Relaxed point defects in Sr3BSbN2 (Pm-3m)

Each is one defect in a periodic cell, named by the atoms that it adds and removes. Nearby atoms may have rearranged, and its site needn't be the most stable one. Unless it was free, the lattice is the bulk crystal's, which may come from another functional.

Sb in place of one Sr atom (B9N18Sb10Sr26, charge +1), loosely relaxed in r2SCAN+rVV10:
63
Lattice="7.7978 0 -7.7978 0 7.7978 -7.7978 7.7978 7.7978 7.7978" pbc="T T T"
Sb 9.538 9.543 -13.259
N 7.942 7.941 -12.997
B 7.845 7.846 -11.626
N 7.792 7.794 -10.294
Sr 5.883 5.884 -9.706
Sr 9.658 5.879 -9.684
Sr 5.871 9.654 -9.679
Sr 9.734 9.737 -9.549
N 7.635 2.572 -7.9
N 2.57 7.636 -7.898
B 7.717 3.917 -7.843
N 7.776 5.273 -7.788
B 3.914 7.718 -7.842
N 5.271 7.775 -7.789
Sr 7.797 7.799 -7.756
N 10.34 7.787 -7.784
N 7.783 10.343 -7.784
Sb 11.697 11.7 -7.765
Sr 5.845 1.92 -5.997
Sr 9.733 5.818 -5.954
Sr 1.924 5.852 -5.993
Sr 5.892 5.901 -5.959
Sr 5.81 9.734 -5.953
Sr 13.681 13.683 -5.943
Sr 9.669 9.672 -5.831
N 7.743 7.744 -5.242
Sb 3.936 0.011 -3.922
Sb 7.95 3.774 -3.922
Sb 0.011 3.935 -3.924
B 7.755 7.758 -3.888
Sb 11.676 7.774 -3.912
Sb 3.77 7.964 -3.924
Sb 7.771 11.676 -3.913
N 7.743 7.745 -2.533
Sr 9.748 5.93 -1.877
Sr 5.926 9.743 -1.875
Sr 9.708 9.711 -1.875
Sr 13.695 9.683 -1.945
Sr 9.683 13.698 -1.946
Sr 1.909 1.91 -1.796
Sr 5.901 5.903 -1.825
Sb 3.914 3.916 -0.071
Sr 0.068 0.071 0.022
B 7.784 3.902 -0.001
N 7.785 5.26 -0.038
B 3.899 7.787 -0.001
N 5.257 7.788 -0.038
Sr 7.809 7.813 0.014
N 10.352 7.794 0
B 11.712 7.797 0.007
N 13.071 7.795 0.013
N 7.792 10.356 -0.001
B 7.795 11.715 0.007
Sb 11.681 11.682 -0.016
N 7.794 13.074 0.014
Sr 5.904 5.91 1.929
Sr 9.694 5.9 1.899
Sr 5.893 9.698 1.9
Sr 9.69 9.689 1.933
N 7.799 7.801 2.548
B 7.803 7.805 3.907
N 7.802 7.804 5.262
Sr 5.928 5.932 5.917

Sb in place of one Sr atom (B9N18Sb10Sr26, charge -1), relaxed in r2SCAN+rVV10:
63
Lattice="7.7978 0 -7.7978 0 7.7978 -7.7978 7.7978 7.7978 7.7978" pbc="T T T"
Sr 7.989 7.992 -15.393
N 7.596 7.594 -12.981
B 7.697 7.696 -11.65
N 7.776 7.776 -10.294
Sr 5.875 5.877 -9.697
Sr 9.627 5.89 -9.71
Sr 5.879 9.62 -9.713
Sr 9.683 9.69 -9.712
N 7.6 2.606 -7.978
N 2.604 7.6 -7.975
B 7.701 3.937 -7.876
B 3.935 7.7 -7.874
N 7.783 5.293 -7.791
N 5.291 7.78 -7.791
Sr 7.798 7.8 -7.779
N 10.345 7.782 -7.802
N 7.78 10.348 -7.801
Sb 11.678 11.68 -7.798
Sr 5.936 1.863 -5.912
Sr 9.7 5.837 -5.924
Sr 1.865 5.941 -5.916
Sr 5.875 5.884 -5.945
Sr 5.835 9.699 -5.93
Sr 9.676 9.675 -5.9
Sr 13.673 13.677 -5.92
Sb 10.206 2.421 -5.378
N 7.775 7.777 -5.24
Sb 7.788 3.849 -3.911
Sb 3.843 7.817 -3.919
B 7.784 7.788 -3.886
Sb 11.673 7.789 -3.917
Sb 7.784 11.677 -3.915
N 7.78 7.786 -2.529
Sr 5.919 5.922 -1.877
Sr 9.737 5.897 -1.903
Sr 5.89 9.733 -1.9
Sr 9.702 9.702 -1.878
Sr 13.682 9.654 -1.9
Sr 9.66 13.686 -1.902
Sr 1.881 1.876 -1.835
Sr 13.759 5.97 -1.823
Sb 3.899 3.894 -0.105
B 7.784 3.905 -0.01
N 7.782 5.264 -0.022
B 3.903 7.787 -0.01
N 5.261 7.786 -0.022
Sr 7.806 7.807 0.015
N 10.349 7.785 -0.004
B 11.713 7.795 0.007
N 13.069 7.795 0.005
N 7.784 10.352 -0.003
B 7.795 11.716 0.007
Sb 11.67 11.672 0.027
N 7.795 13.071 0.005
Sr 5.881 5.891 1.936
Sr 9.693 5.906 1.898
Sr 5.901 9.695 1.9
Sr 9.707 9.698 1.927
N 7.781 7.784 2.562
B 7.793 7.795 3.926
Sb 11.662 7.785 3.885
Sb 7.788 11.666 3.884
N 7.79 7.792 5.28

Sb in place of one Sr atom (B9N18Sb10Sr26, charge -3, atomic moments summing to 0.8 μB), relaxed in r2SCAN+rVV10:
63
Lattice="7.7978 0 -7.7978 0 7.7978 -7.7978 7.7978 7.7978 7.7978" pbc="T T T"
Sr 7.891 7.891 -15.489
N 7.606 7.611 -13.029
B 7.688 7.686 -11.692
N 7.749 7.747 -10.335
Sr 9.671 9.606 -9.976
Sr 9.66 5.843 -9.689
Sr 5.871 5.867 -9.706
Sr 5.872 9.663 -9.688
N 7.627 2.555 -7.953
N 2.553 7.622 -7.966
B 7.705 3.894 -7.874
B 3.892 7.693 -7.884
N 7.762 5.251 -7.82
N 5.249 7.75 -7.828
Sr 7.79 7.79 -7.792
N 10.318 7.753 -7.834
N 7.747 10.322 -7.833
Sb 11.65 11.661 -7.784
Sr 9.63 9.66 -5.971
Sr 5.973 1.877 -5.908
Sr 9.651 5.707 -5.905
Sr 5.869 5.839 -5.926
Sr 1.871 5.964 -5.914
Sr 5.642 9.598 -5.897
Sr 13.651 13.652 -5.949
N 7.754 7.753 -5.266
Sb 7.621 3.878 -3.886
Sb 3.887 7.486 -3.882
B 7.766 7.768 -3.913
Sb 11.659 7.967 -3.941
Sb 3.852 11.647 -3.945
Sb 7.854 11.665 -3.945
N 7.783 7.789 -2.556
Sr 9.699 5.862 -1.981
Sr 5.824 9.669 -1.978
Sr 5.894 5.869 -1.876
Sr 13.677 5.918 -1.917
Sr 9.667 9.69 -1.924
Sr 13.664 9.667 -1.921
Sr 9.643 13.664 -1.923
Sr 1.884 1.884 -1.797
Sb 3.893 3.889 -0.103
B 7.768 3.879 -0.019
N 7.793 5.239 0
B 3.875 7.77 -0.024
N 5.234 7.792 -0.007
Sr 7.774 7.783 -0.021
N 10.327 7.78 -0.017
B 11.688 7.781 -0.02
N 13.044 7.769 -0.026
N 7.766 10.335 -0.024
B 7.763 11.694 -0.029
Sb 11.654 11.658 -0.012
N 7.754 13.051 -0.037
Sr 5.826 5.869 1.914
Sr 9.663 5.884 1.857
Sr 5.876 9.686 1.858
Sr 9.682 9.692 1.891
N 7.781 7.787 2.536
B 7.778 7.787 3.897
Sb 11.658 7.785 3.87
Sb 7.781 11.659 3.868
N 7.767 7.773 5.252

Sb in place of one Sr atom (B9N18Sb10Sr26, charge -5), loosely relaxed in r2SCAN+rVV10:
63
Lattice="7.7978 0 -7.7978 0 7.7978 -7.7978 7.7978 7.7978 7.7978" pbc="T T T"
Sr 7.869 7.871 -15.516
N 7.614 7.613 -13.041
B 7.69 7.691 -11.701
N 7.747 7.749 -10.346
Sr 9.689 9.702 -10.079
Sr 5.881 5.885 -9.698
Sr 9.677 5.884 -9.704
Sr 5.884 9.675 -9.705
Sr 13.654 13.655 -9.735
N 7.619 2.549 -7.961
N 2.547 7.619 -7.963
B 7.693 3.89 -7.891
B 3.888 7.695 -7.891
N 7.749 5.246 -7.84
N 10.323 7.735 -7.829
N 5.243 7.751 -7.84
Sr 7.805 7.808 -7.784
N 7.734 10.326 -7.831
Sb 11.658 11.661 -7.617
Sr 5.98 1.882 -5.905
Sr 9.691 5.547 -5.906
Sr 5.874 5.883 -5.905
Sr 1.879 5.982 -5.911
Sr 9.64 9.638 -5.947
Sr 5.547 9.697 -5.908
Sr 13.644 13.649 -5.938
N 7.752 7.746 -5.262
Sb 7.505 3.896 -3.892
Sb 11.725 3.932 -3.87
Sb 3.886 7.523 -3.902
B 7.768 7.767 -3.911
Sb 11.661 7.964 -3.922
Sb 7.972 11.655 -3.926
N 7.787 7.791 -2.554
Sr 9.732 5.798 -1.978
Sr 5.802 9.736 -1.977
Sr 5.876 5.888 -1.913
Sr 13.657 9.646 -1.924
Sr 9.67 9.668 -1.933
Sr 9.647 13.659 -1.928
Sr 1.881 1.88 -1.805
Sb 3.896 3.9 -0.287
B 7.763 3.88 -0.017
N 7.795 5.239 0.003
B 3.877 7.765 -0.017
N 5.235 7.797 0.001
Sr 7.761 7.764 -0.025
N 10.326 7.782 -0.001
B 11.684 7.778 -0.01
N 13.04 7.771 -0.022
N 7.778 10.328 -0.002
B 7.775 11.686 -0.011
Sb 11.655 11.658 -0.004
N 7.77 13.042 -0.022
Sr 9.666 5.867 1.874
Sr 5.86 9.668 1.878
Sr 9.676 9.678 1.89
Sr 5.797 5.798 1.955
N 7.786 7.789 2.539
B 7.777 7.78 3.897
Sb 11.657 7.787 3.868
Sb 7.782 11.66 3.868
N 7.765 7.767 5.252

Sb in place of one Sr atom (B9N18Sb10Sr26, charge -2, atomic moments summing to 0.4 μB), loosely relaxed in r2SCAN+rVV10:
63
Lattice="7.7978 0 -7.7978 0 7.7978 -7.7978 7.7978 7.7978 7.7978" pbc="T T T"
N 7.633 7.629 -13.023
B 7.723 7.709 -11.687
N 7.778 7.761 -10.328
Sr 9.648 5.861 -9.784
Sr 5.935 9.63 -9.756
Sr 5.873 5.865 -9.719
Sr 9.717 9.59 -9.665
N 7.622 2.562 -7.962
N 2.562 7.609 -7.975
B 7.704 3.899 -7.896
B 3.899 7.682 -7.906
N 7.761 5.258 -7.844
N 5.257 7.749 -7.838
Sr 7.77 7.792 -7.79
N 10.332 7.756 -7.818
N 7.748 10.325 -7.819
Sr 0.11 7.896 -7.69
Sb 11.643 11.658 -7.602
Sr 9.736 5.772 -6.101
Sr 5.557 9.68 -6.031
Sr 5.977 1.853 -5.935
Sr 5.912 5.877 -5.945
Sr 1.875 5.967 -5.927
Sr 9.587 9.66 -5.869
Sr 13.666 13.661 -5.909
N 7.763 7.74 -5.265
Sb 11.066 3.643 -4.092
Sb 8.034 3.836 -3.957
Sb 3.911 7.648 -3.904
B 7.782 7.771 -3.911
Sb 11.648 7.83 -3.923
Sb 7.671 11.651 -3.93
N 7.799 7.794 -2.552
Sr 5.979 5.919 -1.944
Sr 9.771 5.863 -1.86
Sr 13.653 5.898 -1.856
Sr 13.668 9.644 -1.922
Sr 5.777 9.724 -1.916
Sr 9.652 9.686 -1.899
Sr 9.621 13.664 -1.921
Sr 1.896 1.878 -1.824
Sb 3.97 3.941 -0.404
B 7.766 3.884 -0.014
N 7.79 5.243 -0.004
B 3.889 7.765 -0.023
N 5.247 7.783 -0.019
Sr 7.78 7.794 0.004
N 10.332 7.793 0.01
B 11.693 7.798 0.015
N 13.049 7.79 0.001
N 7.762 10.334 -0.015
B 7.763 11.695 -0.011
Sb 11.666 11.66 0.014
N 7.763 13.051 -0.024
Sr 5.786 5.832 1.875
Sr 9.64 5.889 1.915
Sr 5.867 9.672 1.906
Sr 9.682 9.69 1.918
N 7.76 7.767 2.549
B 7.753 7.762 3.909
Sb 11.663 7.789 3.873
Sb 7.776 11.649 3.867
N 7.748 7.749 5.265

Sb in place of one Sr atom (B9N18Sb10Sr26, charge -4, atomic moments summing to 0.4 μB), loosely relaxed in r2SCAN+rVV10:
63
Lattice="7.7978 0 -7.7978 0 7.7978 -7.7978 7.7978 7.7978 7.7978" pbc="T T T"
Sr 7.882 7.884 -15.501
N 7.617 7.619 -13.033
B 7.703 7.699 -11.695
N 7.762 7.757 -10.339
Sr 9.716 9.654 -9.95
Sr 5.877 5.876 -9.703
Sr 9.678 5.86 -9.723
Sr 5.895 9.677 -9.719
N 7.62 2.551 -7.958
N 2.548 7.612 -7.972
B 7.702 3.89 -7.887
B 3.888 7.686 -7.9
N 7.76 5.247 -7.834
N 5.244 7.745 -7.845
Sr 7.795 7.799 -7.782
N 10.319 7.753 -7.837
N 7.751 10.322 -7.838
Sb 11.647 11.665 -7.604
Sr 9.717 5.621 -5.953
Sr 5.984 1.886 -5.904
Sr 5.892 5.865 -5.911
Sr 1.882 5.974 -5.912
Sr 9.612 9.644 -5.932
Sr 5.55 9.663 -5.946
Sr 13.644 13.65 -5.921
N 7.755 7.747 -5.266
Sb 7.66 3.876 -3.912
Sb 3.886 7.524 -3.913
B 7.771 7.769 -3.914
Sb 11.655 7.948 -3.921
Sb 3.913 11.684 -3.905
Sb 7.825 11.667 -3.922
N 7.791 7.795 -2.556
Sr 9.741 5.827 -1.956
Sr 5.793 9.696 -1.952
Sr 5.914 5.883 -1.933
Sr 13.631 5.885 -1.885
Sr 9.654 9.677 -1.924
Sr 13.655 9.655 -1.924
Sr 9.629 13.658 -1.93
Sr 1.892 1.891 -1.805
Sb 3.901 3.893 -0.313
B 7.769 3.878 -0.022
N 7.792 5.237 0
B 3.874 7.769 -0.025
N 5.232 7.79 -0.006
Sr 7.765 7.77 -0.024
N 10.325 7.786 -0.002
B 11.684 7.786 -0.002
N 13.04 7.777 -0.012
N 7.769 10.332 -0.01
B 7.764 11.691 -0.014
Sb 11.655 11.661 -0.008
N 7.757 13.048 -0.026
Sr 5.787 5.829 1.885
Sr 9.646 5.875 1.885
Sr 5.862 9.675 1.885
Sr 9.672 9.683 1.895
N 7.771 7.781 2.542
B 7.76 7.773 3.901
Sb 11.656 7.787 3.875
Sb 7.78 11.658 3.872
N 7.75 7.759 5.256

Sb in place of one B atom (B8N18Sb10Sr27, charge +2), loosely relaxed in r2SCAN+rVV10:
63
Lattice="7.7978 0 -7.7978 0 7.7978 -7.7978 7.7978 7.7978 7.7978" pbc="T T T"
N 7.698 7.831 -13.038
B 7.835 7.829 -11.691
Sb 3.876 7.657 -11.387
N 7.945 7.798 -10.345
Sr 6.359 5.799 -9.804
Sr 9.791 9.706 -9.723
Sr 6.078 9.744 -9.638
Sb 3.888 7.202 -8.39
Sb 3.88 4.208 -7.931
N 7.699 2.556 -7.77
B 7.833 3.905 -7.771
N 7.942 5.252 -7.8
N 2.176 7.83 -7.766
N 5.623 7.799 -7.805
Sr 7.996 7.81 -7.788
N 10.436 7.788 -7.801
N 7.891 10.353 -7.802
B 7.857 11.705 -7.792
Sb 11.679 11.718 -7.765
Sr 5.927 9.645 -5.951
Sr 9.788 5.879 -5.893
Sr 1.759 5.974 -5.851
Sr 1.916 9.669 -5.926
Sr 9.715 9.709 -5.884
Sr 13.639 13.669 -5.88
Sr 5.966 1.974 -5.82
Sr 6.078 5.955 -5.846
N 7.891 7.792 -5.242
Sb 3.94 7.763 -3.968
Sb 7.663 11.642 -3.954
Sb 7.872 3.901 -3.896
B 7.856 7.804 -3.89
Sb 11.679 7.832 -3.875
N 7.821 7.812 -2.532
Sr 9.232 13.586 -2.01
Sr 2.101 5.912 -1.886
Sr 5.948 5.891 -1.907
Sr 9.667 5.912 -1.886
Sr 13.513 5.899 -1.9
Sr 5.886 9.67 -1.912
Sr 9.62 9.692 -1.935
Sr 13.646 9.717 -1.934
Sr 1.764 1.947 -1.827
Sb 3.94 3.83 -0.038
N 7.824 5.266 0.012
B 3.982 7.794 -0.002
N 5.329 7.793 -0.004
Sr 7.786 7.804 0.006
Sr 15.402 7.81 0.012
N 7.805 10.35 0.022
B 7.703 11.701 0.022
N 7.635 13.055 0.008
N 10.264 7.896 0.099
B 11.609 7.903 0.102
N 12.953 7.95 0.142
Sr 5.882 5.881 1.878
Sr 9.618 5.869 1.889
Sr 5.861 9.673 1.878
Sr 9.614 9.707 1.911
N 7.805 7.814 2.554
B 7.702 7.813 3.904
Sb 7.842 11.647 3.853
N 7.631 7.798 5.258

Sb in place of one B atom (B8N18Sb10Sr27, charge +1, atomic moments summing to 0.5 μB), loosely relaxed in r2SCAN+rVV10:
63
Lattice="7.7978 0 -7.7978 0 7.7978 -7.7978 7.7978 7.7978 7.7978" pbc="T T T"
N 7.708 7.818 -13.037
B 7.823 7.817 -11.689
Sb 3.878 7.807 -11.552
N 7.918 7.79 -10.34
Sr 6.264 5.804 -9.791
Sr 9.775 9.71 -9.719
Sr 6.047 9.735 -9.644
Sb 3.891 7.179 -8.405
N 7.71 2.557 -7.782
B 7.822 3.907 -7.781
Sb 3.884 4.048 -7.786
N 7.918 5.256 -7.807
N 5.601 7.845 -7.754
Sr 7.97 7.807 -7.791
N 10.425 7.789 -7.799
N 7.89 10.357 -7.8
B 7.857 11.71 -7.791
Sb 11.681 11.708 -7.767
N 2.199 7.864 -7.724
Sr 6.044 5.948 -5.86
Sr 9.773 5.878 -5.894
Sr 1.774 5.963 -5.864
Sr 1.908 9.677 -5.922
Sr 5.916 9.661 -5.942
Sr 9.716 9.715 -5.883
Sr 13.638 13.687 -5.887
Sr 5.929 1.964 -5.839
N 7.892 7.793 -5.238
Sb 7.866 3.904 -3.894
Sb 3.935 7.773 -3.942
B 7.856 7.805 -3.886
Sb 11.681 7.826 -3.886
Sb 7.697 11.653 -3.943
N 7.821 7.812 -2.529
Sr 9.322 13.597 -1.993
Sr 2.055 5.903 -1.89
Sr 5.943 5.891 -1.902
Sr 9.676 5.913 -1.883
Sr 13.55 5.907 -1.888
Sr 5.894 9.683 -1.907
Sr 9.651 9.701 -1.906
Sr 13.645 9.712 -1.908
Sr 1.78 1.939 -1.839
Sb 3.934 3.853 -0.027
N 7.824 5.27 0.013
B 3.973 7.795 -0.001
N 5.322 7.796 -0.002
Sr 7.793 7.809 0.012
Sr 15.427 7.812 0.012
N 7.789 10.347 0.01
B 7.713 11.7 0.012
N 7.659 13.054 -0.002
N 10.273 7.865 0.065
B 11.621 7.864 0.065
N 12.967 7.878 0.076
Sr 5.892 5.883 1.885
Sr 9.646 5.892 1.895
Sr 5.878 9.685 1.884
Sr 9.641 9.714 1.912
N 7.79 7.804 2.55
B 7.714 7.807 3.902
Sb 7.822 11.654 3.861
N 7.659 7.792 5.256

Sr in place of one N atom (B9N17Sb9Sr28, charge +3), loosely relaxed in r2SCAN+rVV10:
63
Lattice="7.7978 0 -7.7978 0 7.7978 -7.7978 7.7978 7.7978 7.7978" pbc="T T T"
N 7.743 7.744 -13.071
B 7.767 7.758 -11.713
N 7.791 7.741 -10.359
Sr 5.996 5.776 -9.871
Sr 6.063 9.792 -9.87
Sr 9.672 5.901 -9.656
Sr 9.779 9.644 -9.675
N 5.14 8.617 -7.87
B 3.981 9.345 -7.896
N 7.741 2.538 -7.773
B 7.742 3.894 -7.804
N 7.732 5.258 -7.809
N 10.303 7.739 -7.836
Sr 7.692 7.838 -7.808
N 7.892 10.348 -7.817
B 7.848 11.701 -7.817
Sb 11.693 11.659 -7.832
Sr 3.7 6.902 -7.263
Sr 5.818 1.817 -5.889
Sr 9.764 5.969 -5.903
Sr 9.722 9.684 -5.929
Sr 13.505 13.66 -5.945
Sr 9.574 2.019 -5.85
Sr 6.026 9.787 -5.804
Sr 6.249 5.614 -5.65
Sr 1.433 5.588 -5.595
N 7.8 7.747 -5.275
Sb 3.861 7.617 -4.083
B 7.798 7.773 -3.915
Sb 11.682 7.773 -3.911
Sb 15.393 11.524 -3.859
Sb 7.762 11.659 -3.912
Sb 7.961 3.884 -3.839
Sb 11.649 15.522 -3.78
N 7.763 7.785 -2.562
Sr 9.47 13.523 -2.118
Sr 1.771 1.957 -2.002
Sr 5.926 5.901 -1.894
Sr 9.715 5.891 -1.884
Sr 13.623 5.858 -1.92
Sr 9.661 9.642 -1.936
Sr 13.579 9.603 -1.89
Sr 5.886 9.666 -1.909
Sb 3.893 3.895 -0.058
N 5.22 7.748 -0.05
N 7.794 5.261 -0.011
B 3.865 7.752 -0.037
Sr 7.774 7.784 -0.012
N 10.315 7.782 0.013
B 11.667 7.773 0.013
N 13.026 7.767 0.027
Sr 15.521 7.784 -0.008
N 7.787 10.332 -0.014
Sb 11.661 11.643 0.014
B 7.783 11.684 -0.007
N 7.805 13.051 0.018
Sr 9.656 5.847 1.851
Sr 5.922 5.901 1.922
Sr 9.674 9.585 1.901
Sr 5.841 9.651 1.858
N 7.777 7.763 2.546
B 7.759 7.763 3.901
N 7.761 7.747 5.262

Sr in place of one N atom (B9N17Sb9Sr28, charge +2, atomic moments summing to 0.3 μB), relaxed in r2SCAN+rVV10:
63
Lattice="7.7978 0 -7.7978 0 7.7978 -7.7978 7.7978 7.7978 7.7978" pbc="T T T"
N 7.69 7.728 -13.059
B 7.746 7.75 -11.706
Sb 3.845 7.713 -11.555
N 7.794 7.745 -10.352
Sr 6.013 5.772 -9.865
Sr 9.684 5.897 -9.673
Sr 9.769 9.635 -9.692
N 5.236 8.683 -7.895
N 7.753 2.526 -7.779
B 7.757 3.883 -7.807
N 7.743 5.246 -7.815
Sr 7.683 7.842 -7.816
N 10.305 7.756 -7.842
B 4.05 9.366 -7.835
N 7.924 10.358 -7.819
B 7.865 11.707 -7.818
Sb 11.672 11.656 -7.827
Sr 3.722 6.943 -7.333
Sr 5.839 1.809 -5.887
Sr 9.639 1.976 -5.91
Sr 9.769 5.954 -5.937
Sr 9.722 9.677 -5.935
Sr 13.503 13.648 -5.936
Sr 6.043 9.788 -5.792
Sr 1.442 5.599 -5.671
Sr 6.226 5.634 -5.677
N 7.812 7.749 -5.274
Sb 3.87 7.624 -4.091
Sb 7.992 3.871 -3.878
B 7.808 7.773 -3.915
Sb 11.67 7.776 -3.907
Sb 15.439 11.526 -3.852
Sb 7.761 11.66 -3.905
N 7.769 7.786 -2.562
Sr 6.067 2.034 -2.076
Sr 9.45 13.533 -2.048
Sr 1.82 1.926 -1.933
Sr 5.928 5.91 -1.904
Sr 9.707 5.886 -1.885
Sr 13.604 5.852 -1.909
Sr 9.657 9.648 -1.917
Sr 13.605 9.602 -1.882
Sr 5.874 9.658 -1.903
Sb 3.93 3.973 -0.071
N 5.222 7.778 -0.052
N 7.801 5.266 -0.014
B 3.866 7.764 -0.042
Sr 7.766 7.779 -0.006
N 10.291 7.781 0.023
B 11.643 7.77 0.023
N 12.998 7.761 0.035
Sr 15.503 7.753 0.001
N 7.755 10.298 -0.009
B 7.697 11.65 -0.005
Sb 11.663 11.649 0.025
N 7.668 13.007 0.016
Sr 9.648 5.849 1.871
Sr 5.909 5.9 1.909
Sr 5.841 9.649 1.868
Sr 9.667 9.585 1.919
N 7.77 7.761 2.549
B 7.741 7.758 3.905
N 7.728 7.739 5.264

Sr in place of one N atom (B9N17Sb9Sr28, charge +4, atomic moments summing to 0.3 μB), relaxed in r2SCAN+rVV10:
63
Lattice="7.7978 0 -7.7978 0 7.7978 -7.7978 7.7978 7.7978 7.7978" pbc="T T T"
N 7.675 7.742 -13.068
B 7.751 7.711 -11.719
Sb 3.839 7.715 -11.432
N 7.807 7.694 -10.364
Sr 6.199 9.712 -10.043
Sr 6.06 5.661 -9.876
Sr 9.655 5.935 -9.759
Sr 9.828 9.669 -9.66
N 10.311 7.69 -7.852
N 7.718 2.515 -7.775
B 7.738 3.873 -7.805
Sb 3.843 3.956 -7.768
N 7.747 5.235 -7.831
Sr 7.758 7.829 -7.806
N 5.323 8.811 -7.834
B 4.551 9.857 -7.84
N 7.978 10.327 -7.838
B 7.867 11.673 -7.816
Sb 11.695 11.658 -7.796
Sr 3.713 7.132 -7.701
Sr 5.757 1.82 -5.933
Sr 9.752 9.702 -5.924
Sr 13.514 13.638 -5.911
Sr 9.468 1.931 -5.784
Sr 9.714 5.988 -5.847
Sr 1.517 5.609 -5.721
Sr 6.149 5.608 -5.718
Sr 6.113 9.646 -5.559
N 7.81 7.713 -5.256
Sb 3.844 7.613 -4.184
Sb 7.971 3.914 -3.865
B 7.812 7.73 -3.895
Sb 11.661 7.762 -3.9
Sb 15.451 11.526 -3.918
Sb 7.764 11.652 -3.891
N 7.752 7.765 -2.546
Sr 9.385 13.499 -2.071
Sr 1.657 1.938 -2.016
Sr 13.573 5.842 -1.91
Sr 5.95 5.907 -1.926
Sr 9.644 9.638 -1.91
Sr 13.542 9.604 -1.902
Sr 9.717 5.878 -1.845
Sr 5.885 9.673 -1.84
Sb 3.755 3.985 -0.025
N 7.761 5.233 0.002
B 3.869 7.71 -0.038
N 5.222 7.701 -0.049
Sr 15.436 7.744 -0.009
Sr 7.755 7.753 0.012
N 10.272 7.776 0.047
B 11.62 7.768 0.035
N 12.974 7.777 0.048
N 7.763 10.3 0.002
B 7.721 11.653 0.002
N 7.715 13.016 0.009
Sr 9.653 5.841 1.889
Sr 5.939 5.878 1.949
Sr 5.832 9.623 1.88
Sr 9.648 9.585 1.907
N 7.767 7.742 2.556
B 7.718 7.751 3.909
N 7.694 7.749 5.268

Sr in place of one Sb atom (B9N18Sb8Sr28, charge +3), relaxed in r2SCAN+rVV10:
63
Lattice="7.7978 0 -7.7978 0 7.7978 -7.7978 7.7978 7.7978 7.7978" pbc="T T T"
N 7.792 7.824 -13.013
B 7.789 7.818 -11.656
Sb 7.773 3.874 -11.63
N 7.79 7.825 -10.296
Sr 5.9 5.891 -9.738
Sr 9.654 5.899 -9.739
Sr 5.887 9.66 -9.679
Sr 9.711 9.698 -9.665
B 3.872 7.873 -7.909
N 5.23 7.9 -7.88
N 10.369 7.934 -7.866
N 2.531 7.78 -7.816
N 7.794 10.311 -7.798
B 7.799 11.673 -7.807
Sb 11.729 11.69 -7.795
Sr 15.582 15.569 -7.779
B 7.809 3.865 -7.714
Sr 7.8 7.738 -7.707
N 7.791 2.523 -7.587
N 7.827 5.219 -7.6
Sr 5.302 6.204 -6.094
Sr 10.274 6.206 -6.108
Sr 5.722 1.696 -5.95
Sr 2.044 9.497 -5.961
Sr 1.736 5.799 -5.86
Sr 5.893 9.823 -5.909
Sr 9.764 9.827 -5.93
Sr 13.658 13.629 -5.892
N 7.785 7.231 -5.18
Sr 7.79 4.648 -5.02
Sb 11.741 7.865 -3.856
Sb 7.839 11.636 -3.885
Sb 11.677 15.547 -3.862
B 7.796 7.502 -3.845
Sb 3.872 7.849 -3.819
N 7.802 7.632 -2.504
Sr 1.881 1.878 -1.939
Sr 5.944 9.712 -1.893
Sr 9.705 9.69 -1.888
Sr 13.7 9.684 -1.882
Sr 5.934 13.674 -1.889
Sr 9.688 13.656 -1.873
Sr 5.79 5.958 -1.758
Sr 9.816 5.951 -1.782
B 3.932 7.931 -0.076
Sb 3.892 3.872 -0.011
N 7.801 5.23 -0.024
N 5.273 7.827 -0.004
Sr 7.812 7.787 0.02
N 10.342 7.775 0.021
B 11.696 7.765 0.01
N 13.051 7.76 0.01
N 7.809 10.318 0.01
B 7.796 11.674 0.014
Sb 11.682 11.664 0.019
N 7.787 13.032 0.028
Sr 9.743 5.92 1.943
Sr 5.923 9.689 1.918
Sr 9.671 9.682 1.935
Sr 6.048 5.884 1.993
N 7.821 7.778 2.569
B 7.812 7.789 3.928
N 7.802 7.79 5.284

Sr in place of one Sb atom (B9N18Sb8Sr28, charge +4, atomic moments summing to 0.2 μB), relaxed in r2SCAN+rVV10:
63
Lattice="7.7978 0 -7.7978 0 7.7978 -7.7978 7.7978 7.7978 7.7978" pbc="T T T"
N 7.786 7.877 -12.993
Sb 7.777 3.87 -11.624
B 7.787 7.868 -11.631
N 7.787 7.878 -10.271
Sr 5.951 5.892 -9.697
Sr 9.688 5.96 -9.747
Sr 5.883 9.648 -9.65
Sr 9.688 9.726 -9.576
B 7.969 3.87 -8.006
N 7.952 5.222 -7.882
B 3.887 7.907 -7.907
Sr 0.003 7.781 -7.779
N 2.553 7.771 -7.789
N 10.359 7.924 -7.762
B 11.721 7.915 -7.797
N 5.242 7.966 -7.843
N 7.789 10.321 -7.76
B 7.796 11.683 -7.795
Sb 11.742 11.715 -7.827
N 7.871 2.561 -7.676
Sr 7.797 7.739 -7.649
Sb 4.046 3.899 -7.542
Sr 10.158 6.137 -6.014
Sr 2.064 9.517 -5.993
Sr 5.632 1.487 -5.909
Sr 5.167 6.456 -5.925
Sr 9.846 9.884 -5.924
Sr 5.876 9.987 -5.929
Sr 13.663 13.559 -5.892
Sr 1.719 5.816 -5.816
Sr 7.366 4.363 -5.558
N 7.659 6.855 -5.12
Sb 11.739 7.873 -3.855
Sb 7.878 11.659 -3.887
B 7.732 7.305 -3.831
Sb 11.679 15.49 -3.815
Sb 3.822 8.044 -3.732
N 7.791 7.626 -2.523
Sr 1.908 1.853 -1.968
Sr 5.974 9.738 -1.89
Sr 9.737 9.685 -1.875
Sr 13.71 9.676 -1.876
Sr 5.948 13.679 -1.905
Sr 9.787 5.95 -1.826
Sr 5.785 6.008 -1.756
Sr 9.728 13.637 -1.825
Sb 3.878 3.917 -0.047
N 7.793 5.237 -0.046
B 11.699 7.727 -0.024
N 13.056 7.714 -0.005
N 5.272 7.831 0.022
Sr 7.823 7.793 0.01
N 10.348 7.773 -0.006
N 7.859 10.325 0.014
B 7.833 11.68 0.026
N 7.824 13.038 0.05
Sr 9.741 5.926 1.933
Sr 5.935 9.69 1.917
Sr 9.675 9.685 1.948
Sr 6.027 5.952 1.997
N 7.832 7.79 2.572
B 7.827 7.788 3.932
N 7.817 7.786 5.289
